Relaxed surfaces of TiVC2 (Fd-3m)

Miller indices refer to the conventional cell with roughly a = 8.5 Å. A slab's termination, or an adsorbate's site, needn't be the most stable one. Unless it was free, the lattice is the bulk crystal's, which may come from another functional.

A (100) slab (24 C, 12 Ti and 12 V atoms), relaxed in r2SCAN:
48
Lattice="5.9832 0 0 0 5.9832 0 0 0 25.3294" pbc="T T F"
C 0.051 0 7.34
C 2.941 0 7.34
Ti 4.487 1.5 7.435
C 0.05 2.992 7.36
C 2.942 2.992 7.36
Ti 4.487 4.483 7.435
V 1.496 1.503 7.543
V 1.496 4.48 7.543
Ti 3.014 0 9.541
Ti 5.961 0 9.541
C 1.496 1.53 9.451
C 4.487 1.529 9.494
V 3.032 2.992 9.544
V 5.943 2.992 9.544
C 1.496 4.454 9.451
C 4.487 4.455 9.494
C 3.025 0 11.64
C 5.95 0 11.64
Ti 1.496 1.495 11.614
V 4.487 1.494 11.613
C 3.027 2.992 11.579
C 5.948 2.992 11.579
Ti 1.496 4.489 11.614
V 4.487 4.489 11.613
V 2.993 0 13.717
V 5.981 0 13.717
C 4.487 1.463 13.69
Ti 2.993 2.992 13.715
Ti 5.982 2.992 13.715
C 4.487 4.521 13.69
C 1.496 1.461 13.75
C 1.496 4.523 13.75
C 0.033 0 15.835
C 2.959 0 15.835
V 1.496 1.456 15.786
Ti 4.487 1.474 15.788
V 1.496 4.528 15.786
Ti 4.487 4.509 15.788
C 0.034 2.992 15.878
C 2.958 2.992 15.878
V 0.007 2.992 17.787
V 2.985 2.992 17.787
Ti 0.004 0 17.894
Ti 2.987 0 17.894
C 1.496 1.545 17.97
C 4.487 1.546 17.989
C 1.496 4.438 17.97
C 4.487 4.437 17.989
